Relaxed crystal structures

Ti3Pt2C2 (R-3m), relaxed in r2SCAN:
{"group": "R-3m", "cell": {"a": 3.004, "c": 33.923}, "sites": [["Ti", "3a", 0, 0, 0], ["Ti", "6c", 0, 0, 0.4049], ["C", "6c", 0, 0, 0.295], ["Pt", "6c", 0, 0, 0.1322]]}

Ti4Pt2CN2 (P-3m1), relaxed in r2SCAN:
{"group": "P-3m1", "cell": {"a": 2.97, "c": 13.835}, "sites": [["C", "1a", 0, 0, 0], ["Ti", "2d", "1/3", "2/3", 0.0901], ["N", "2d", "2/3", "1/3", 0.1822], ["Ti", "2c", 0, 0, 0.2661], ["Pt", "2d", "1/3", "2/3", 0.414]]}

Ti4Pt2C3 (P-3m1), relaxed in r2SCAN:
{"group": "P-3m1", "cell": {"a": 3.025, "c": 13.749}, "sites": [["C", "1a", 0, 0, 0], ["Ti", "2d", "1/3", "2/3", 0.0881], ["C", "2d", "2/3", "1/3", 0.1859], ["Ti", "2c", 0, 0, 0.2665], ["Pt", "2d", "1/3", "2/3", 0.4153]]}

Ti3Pt2C2 (P-3m1), relaxed in r2SCAN:
{"group": "P-3m1", "cell": {"a": 2.996, "c": 11.379}, "sites": [["Ti", "1a", 0, 0, 0], ["C", "2d", "1/3", "2/3", 0.1137], ["Ti", "2d", "2/3", "1/3", 0.2131], ["Pt", "2d", "1/3", "2/3", 0.3979]]}

Ti3Pd2C2 (R-3m), relaxed in r2SCAN:
{"group": "R-3m", "cell": {"a": 3.02, "c": 33.626}, "sites": [["Ti", "3a", 0, 0, 0], ["Ti", "6c", 0, 0, 0.405], ["C", "6c", 0, 0, 0.2947], ["Pd", "6c", 0, 0, 0.133]]}

Ti9Pt2C8 (R-3m), relaxed in r2SCAN:
{"group": "R-3m", "cell": {"a": 3.047, "c": 78.588}, "sites": [["Ti", "3a", 0, 0, 0], ["Ti", "6c", 0, 0, 0.3651], ["Ti", "6c", 0, 0, 0.2699], ["Ti", "6c", 0, 0, 0.0948], ["Ti", "6c", 0, 0, 0.4595], ["C", "6c", 0, 0, 0.3174], ["C", "6c", 0, 0, 0.0477], ["C", "6c", 0, 0, 0.413], ["C", "6c", 0, 0, 0.2213], ["Pt", "6c", 0, 0, 0.1519]]}

Ti3PtC2 (P63/mmc), relaxed in r2SCAN:
{"group": "P6_3/mmc", "cell": {"a": 3.041, "c": 18.176}, "sites": [["Ti", "2a", 0, 0, 0], ["Ti", "4f", "2/3", "1/3", 0.1332], ["C", "4f", "1/3", "2/3", 0.0713], ["Pt", "2b", 0, 0, 0.25]]}

Ti12Pt2C6N5 (R-3m), relaxed in r2SCAN:
{"group": "R-3m", "cell": {"a": 3.013, "c": 100.746}, "sites": [["N", "3a", 0, 0, 0], ["Ti", "6c", 0, 0, 0.3209], ["C", "6c", 0, 0, 0.3579], ["Ti", "6c", 0, 0, 0.0368], ["N", "6c", 0, 0, 0.2841], ["Ti", "6c", 0, 0, 0.395], ["C", "6c", 0, 0, 0.0739], ["Ti", "6c", 0, 0, 0.2472], ["N", "6c", 0, 0, 0.4317], ["Ti", "6c", 0, 0, 0.1108], ["C", "6c", 0, 0, 0.21], ["Ti", "6c", 0, 0, 0.4681], ["Pt", "6c", 0, 0, 0.1551]]}

Ti4PtAuC3 (P21/m), relaxed in r2SCAN:
{"group": "P2_1/m", "cell": {"a": 5.324, "b": 3.051, "c": 13.747, "beta": 90.25}, "sites": [["C", "2e", 0.2504, 0.25, -0.0001], ["Ti", "2e", 0.0852, 0.75, 0.0872], ["Ti", "2e", 0.5834, 0.25, 0.0878], ["C", "2e", 0.4183, 0.75, 0.186], ["C", "2e", 0.9194, 0.25, 0.1846], ["Ti", "2e", 0.7565, 0.75, 0.2633], ["Ti", "2e", 0.25, 0.25, 0.2648], ["Pt", "2e", 0.0741, 0.75, 0.4119], ["Au", "2e", 0.5934, 0.25, 0.4194]]}

Ti12Pt2Au4C9 (C2/m), relaxed in r2SCAN:
{"group": "C2/m", "cell": {"a": 5.329, "b": 9.231, "c": 13.745, "beta": 89.97}, "sites": [["C", "2a", 0, 0, 0], ["C", "4g", 0, 0.3332, 0], ["Ti", "4i", 0.333, 0, 0.0866], ["Ti", "8j", 0.3332, 0.3333, 0.0876], ["C", "4i", 0.6666, 0, 0.1851], ["C", "8j", 0.6662, 0.3332, 0.1852], ["Ti", "4i", 0.0069, 0, 0.2632], ["Ti", "8j", -0.0041, 0.3367, 0.2632], ["Pt", "4i", 0.3392, 0, 0.4074], ["Au", "8j", 0.3278, 0.3376, 0.4194]]}

Ti5Pd2C4 (R-3m), relaxed in r2SCAN:
{"group": "R-3m", "cell": {"a": 3.047, "c": 48.345}, "sites": [["Ti", "3a", 0, 0, 0], ["C", "6c", 0, 0, 0.3594], ["Ti", "6c", 0, 0, 0.2829], ["C", "6c", 0, 0, 0.0787], ["Ti", "6c", 0, 0, 0.4345], ["Pd", "6c", 0, 0, 0.19]]}

Ti12Pt2Au4C9 (P-3m1), relaxed in r2SCAN:
{"group": "P-3m1", "cell": {"a": 3.072, "c": 41.308}, "sites": [["C", "1a", 0, 0, 0], ["Ti", "2d", "1/3", "2/3", 0.0291], ["C", "2d", "2/3", "1/3", 0.0615], ["Ti", "2c", 0, 0, 0.088], ["Pt", "2d", "1/3", "2/3", 0.137], ["Au", "2d", "2/3", "1/3", 0.1929], ["Ti", "2c", 0, 0, 0.2447], ["C", "2d", "1/3", "2/3", 0.2703], ["Ti", "2d", "2/3", "1/3", 0.303], ["C", "2c", 0, 0, 0.332], ["Ti", "2d", "1/3", "2/3", 0.361], ["C", "2d", "2/3", "1/3", 0.3937], ["Ti", "2c", 0, 0, 0.4194], ["Au", "2d", "1/3", "2/3", 0.4715]]}

Ti12Pt2Au4C9 (R-3m), relaxed in r2SCAN:
{"group": "R-3m", "cell": {"a": 3.062, "c": 124.322}, "sites": [["C", "3a", 0, 0, 0], ["Ti", "6c", 0, 0, 0.3236], ["C", "6c", 0, 0, 0.3538], ["Ti", "6c", 0, 0, 0.0293], ["Pt", "6c", 0, 0, 0.287], ["Ti", "6c", 0, 0, 0.0634], ["C", "6c", 0, 0, 0.4055], ["Ti", "6c", 0, 0, 0.2503], ["C", "6c", 0, 0, 0.0927], ["Ti", "6c", 0, 0, 0.4357], ["C", "6c", 0, 0, 0.2201], ["Ti", "6c", 0, 0, 0.1218], ["Au", "6c", 0, 0, 0.4724], ["Au", "6c", 0, 0, 0.1757]]}
